Relaxed point defects in CuNi2ZrSc2Sn3 (Imm2)

Each is one defect in a periodic cell, named by the atoms that it adds and removes. Nearby atoms may have rearranged, and its site needn't be the most stable one. Unless it was free, the lattice is the bulk crystal's, which may come from another functional.

One Sc vacancy (Cu6Ni12Sc11Sn18Zr6), relaxed in r2SCAN:
53
Lattice="-6.5197 -6.5168 -3.0783 -8.6929 0 6.1566 -10.8661 6.5168 -3.0783" pbc="T T T"
Sc -13.034 -2.218 -4.588
Sn -15.21 0.014 -4.633
Ni -15.211 -2.139 -3.062
Ni -10.857 -2.144 -3.053
Ni -15.259 2.143 -3.083
Ni -10.89 2.16 -3.056
Cu -6.512 -6.432 -3.037
Sn -8.686 -6.509 -1.553
Zr -19.533 -0.027 -1.612
Zr -15.231 -0.02 -1.604
Zr -10.878 0.005 -1.6
Zr -6.523 -0.006 -1.569
Sc -10.858 -4.303 -1.541
Sn -17.384 -2.222 -1.533
Sn -13.034 -2.203 -1.537
Sn -8.674 -2.222 -1.539
Sn -4.359 -2.229 -1.541
Sn -17.385 2.199 -1.543
Sn -13.052 2.213 -1.538
Sn -8.703 2.211 -1.538
Sc -15.238 4.329 -1.504
Sc -10.868 4.324 -1.497
Ni -13.014 -4.366 0.033
Ni -8.633 -4.372 -0.011
Cu -21.714 -0.002 -0.022
Cu -17.381 -0.009 0.003
Cu -13.054 0.003 -0.01
Cu -8.7 0.005 -0.015
Cu -4.344 -0.005 -0.013
Ni -17.394 4.376 0.026
Ni -13.048 4.364 0.009
Sn -15.199 -4.301 1.543
Sn -10.835 -4.306 1.526
Sn -19.558 0.003 1.53
Sn -15.217 -0.005 1.542
Sn -10.864 0.004 1.531
Sn -6.517 0.017 1.541
Sn -19.561 4.302 1.535
Sn -15.216 4.3 1.542
Sc -17.406 -2.229 1.572
Sc -13.012 -2.212 1.568
Sc -8.669 -2.177 1.568
Sc -21.734 2.21 1.552
Sc -17.393 2.206 1.592
Sc -13.044 2.203 1.578
Sc -8.684 2.215 1.564
Ni -15.21 -2.179 3.127
Ni -10.856 -2.15 3.096
Ni -15.219 2.124 3.102
Ni -10.861 2.141 3.102
Zr -10.863 0.017 4.57
Zr -6.507 0.012 4.569
Sn -13.046 2.198 4.609

One Zr vacancy (Cu6Ni12Sc12Sn18Zr5), relaxed in r2SCAN:
53
Lattice="-6.5197 -6.5168 -3.0783 -8.6929 0 6.1566 -10.8661 6.5168 -3.0783" pbc="T T T"
Sc -13.039 -2.205 -4.555
Sn -15.222 0 -4.621
Ni -15.204 -2.15 -3.059
Ni -10.862 -2.156 -3.062
Ni -10.86 2.145 -3.057
Ni -15.214 2.153 -3.063
Zr -19.563 -0.004 -1.587
Zr -15.198 0.001 -1.596
Zr -10.839 0 -1.617
Sc -10.91 -4.324 -1.514
Sc -6.521 -4.311 -1.481
Sn -17.377 -2.209 -1.544
Sn -13.034 -2.193 -1.521
Sn -8.699 -2.222 -1.542
Sn -4.352 -2.201 -1.546
Sn -17.383 2.191 -1.528
Sn -13.04 2.214 -1.541
Sn -8.687 2.209 -1.543
Sc -15.242 4.301 -1.52
Sc -10.88 4.315 -1.511
Sn -13.048 6.516 -1.532
Cu -8.582 -0.006 -0.089
Cu -4.449 -0.005 -0.076
Ni -13.057 -4.372 0.045
Ni -8.697 -4.386 0.011
Cu -21.739 -0.014 -0.013
Cu -17.371 -0.006 -0.013
Cu -13.023 0.01 -0.012
Ni -17.381 4.366 0.04
Ni -13.057 4.382 0.023
Sn -15.224 -4.307 1.54
Sn -10.866 -4.308 1.542
Sn -19.568 -0.006 1.524
Sn -10.845 0.004 1.536
Sn -19.567 4.315 1.542
Sn -15.218 4.302 1.538
Sc -17.393 -2.186 1.56
Sc -13.024 -2.194 1.563
Sc -8.662 -2.222 1.559
Sn -15.198 0.005 1.583
Sn -6.523 -0.008 1.559
Sc -21.727 2.199 1.566
Sc -17.408 2.185 1.566
Sc -13.017 2.205 1.558
Sc -8.658 2.216 1.554
Ni -15.217 -2.127 3.112
Ni -10.866 -2.129 3.086
Ni -15.211 2.132 3.11
Ni -10.855 2.137 3.092
Zr -10.891 -0.001 4.554
Zr -6.531 -0.001 4.584
Sn -13.043 2.197 4.612
Cu -8.717 0.012 6.148

One Ni vacancy (Cu6Ni11Sc12Sn18Zr6), relaxed in r2SCAN:
53
Lattice="-6.5197 -6.5168 -3.0783 -8.6929 0 6.1566 -10.8661 6.5168 -3.0783" pbc="T T T"
Sc -13.038 -2.208 -4.578
Sn -15.218 0.008 -4.632
Ni -15.205 -2.144 -3.06
Ni -10.854 -2.148 -3.062
Ni -15.221 2.145 -3.067
Ni -10.863 2.144 -3.06
Zr -6.523 -0.091 -1.676
Zr -19.561 0.006 -1.602
Zr -15.209 0.003 -1.613
Zr -10.877 0.011 -1.604
Sn -17.382 2.211 -1.555
Sn -8.681 -6.512 -1.546
Sc -10.874 -4.322 -1.509
Sc -6.522 -4.245 -1.545
Sn -17.382 -2.201 -1.526
Sn -13.034 -2.209 -1.522
Sn -8.74 -2.199 -1.494
Sn -4.303 -2.202 -1.493
Sn -13.041 2.221 -1.537
Sn -8.674 2.192 -1.54
Sc -15.214 4.318 -1.488
Sc -10.856 4.305 -1.497
Ni -13.044 -4.366 0.022
Ni -8.688 -4.372 0.011
Cu -21.727 -0.001 -0.013
Cu -17.384 -0.004 -0.013
Cu -13.037 -0.003 -0.007
Cu -8.687 0 -0.016
Cu -4.363 0.004 -0.015
Ni -17.388 4.371 0.018
Ni -13.033 4.38 0.023
Sn -15.208 -4.384 1.49
Sn -10.88 -4.293 1.535
Sn -19.545 -0.012 1.528
Sn -10.869 -0.012 1.531
Sn -6.528 -0.001 1.516
Sn -15.212 0.052 1.493
Sc -8.697 2.215 1.548
Sn -19.564 4.313 1.544
Sn -15.204 4.301 1.546
Sc -17.327 -2.211 1.622
Sc -13.108 -2.203 1.625
Sc -8.695 -2.212 1.59
Sc -21.723 2.195 1.567
Sc -17.394 2.219 1.566
Sc -13.024 2.219 1.572
Ni -10.883 -2.143 3.095
Ni -15.208 2.128 3.115
Ni -10.865 2.153 3.104
Zr -10.877 0.003 4.563
Zr -6.504 -0.013 4.554
Sn -13.045 2.206 4.62
Cu -8.691 0.002 6.149

One Cu vacancy (Cu5Ni12Sc12Sn18Zr6), relaxed in r2SCAN:
53
Lattice="-6.5197 -6.5168 -3.0783 -8.6929 0 6.1566 -10.8661 6.5168 -3.0783" pbc="T T T"
Sc -13.022 -2.229 -4.588
Sn -15.159 -0.004 -4.602
Ni -15.214 -2.132 -3.067
Ni -10.86 -2.141 -3.054
Ni -15.215 2.137 -3.068
Ni -10.862 2.15 -3.057
Sc -6.512 -4.392 -1.579
Sn -17.381 -2.212 -1.561
Zr -19.557 -0.005 -1.592
Zr -15.213 0.008 -1.592
Zr -10.854 -0.001 -1.59
Zr -6.523 0.002 -1.594
Sn -17.393 2.21 -1.558
Sc -10.866 4.399 -1.585
Sc -10.879 -4.295 -1.515
Sn -13.041 -2.198 -1.535
Sn -8.675 -2.222 -1.54
Sn -4.347 -2.2 -1.54
Sn -13.018 2.217 -1.536
Sn -8.704 2.223 -1.541
Sc -15.222 4.288 -1.514
Ni -13.043 -4.379 0.032
Ni -8.693 -4.387 0.008
Cu -21.739 -0.003 -0.022
Cu -17.385 -0.002 -0.016
Cu -13.03 0.007 -0.007
Cu -8.687 -0.001 -0.004
Cu -4.346 -0.006 -0.015
Ni -17.39 4.378 0.026
Ni -13.038 4.382 0.007
Sn -15.215 -4.276 1.514
Sn -10.882 -4.332 1.536
Sn -19.564 0.004 1.537
Sn -15.206 -0.001 1.533
Sn -19.555 4.28 1.513
Sn -15.232 4.329 1.534
Sc -17.395 -2.204 1.566
Sc -13.026 -2.204 1.575
Sc -8.701 -2.217 1.558
Sn -10.864 0.006 1.56
Sn -6.513 -0.003 1.568
Sn -2.228 0.002 1.556
Sc -21.734 2.215 1.568
Sc -17.376 2.201 1.565
Sc -13.042 2.221 1.576
Sc -8.689 2.211 1.558
Ni -15.208 -2.15 3.099
Ni -10.867 -2.139 3.107
Ni -15.209 2.142 3.098
Ni -10.864 2.137 3.105
Zr -10.748 -0.007 4.633
Zr -6.655 -0.001 4.64
Sn -13.018 2.186 4.619

One Sn vacancy (Cu6Ni12Sc12Sn17Zr6), relaxed in r2SCAN:
53
Lattice="-6.5197 -6.5168 -3.0783 -8.6929 0 6.1566 -10.8661 6.5168 -3.0783" pbc="T T T"
Sc -13.037 -2.21 -4.579
Sn -15.236 -0.016 -4.638
Ni -10.855 -2.139 -3.062
Ni -15.128 2.135 -3.117
Ni -10.87 2.137 -3.052
Ni -15.207 -2.14 -3.045
Sn -17.389 -2.193 -1.567
Zr -19.586 -0.008 -1.616
Zr -15.194 -0.015 -1.62
Zr -10.868 -0.004 -1.601
Zr -6.521 0.005 -1.602
Sn -13.021 6.498 -1.56
Sc -10.847 -4.313 -1.491
Sc -6.522 -4.295 -1.489
Sn -13.03 -2.217 -1.539
Sn -8.68 -2.197 -1.54
Sn -4.356 -2.193 -1.538
Sn -13.041 2.207 -1.509
Sn -8.695 2.206 -1.521
Sc -15.22 4.293 -1.497
Sc -10.867 4.3 -1.514
Ni -13.035 -4.379 0.022
Ni -8.785 -4.385 -0.039
Cu -21.745 -0.009 -0.016
Cu -17.389 0.012 -0.033
Cu -13.039 -0.007 -0.014
Cu -8.699 -0.007 -0.005
Cu -4.339 -0.001 -0.006
Ni -13.059 4.383 0.023
Ni -17.393 4.443 0.076
Sn -19.566 0.016 1.518
Sn -15.209 0.017 1.521
Sn -10.864 -0.001 1.531
Sn -6.52 0.002 1.505
Sn -19.587 4.287 1.547
Sn -15.208 -4.307 1.551
Sn -10.874 -4.31 1.567
Sc -17.383 -2.188 1.556
Sc -13.045 -2.209 1.566
Sc -8.7 -2.228 1.58
Sc -21.762 2.194 1.594
Sc -17.394 2.206 1.604
Sc -13.035 2.205 1.584
Sc -8.692 2.211 1.582
Sn -15.201 4.287 1.55
Ni -15.216 -2.152 3.094
Ni -10.868 -2.142 3.092
Ni -15.224 2.141 3.104
Ni -10.865 2.16 3.096
Zr -6.527 -0.031 4.528
Zr -10.867 0.01 4.551
Sn -13.036 2.211 4.625
Cu -8.693 -0.001 6.133
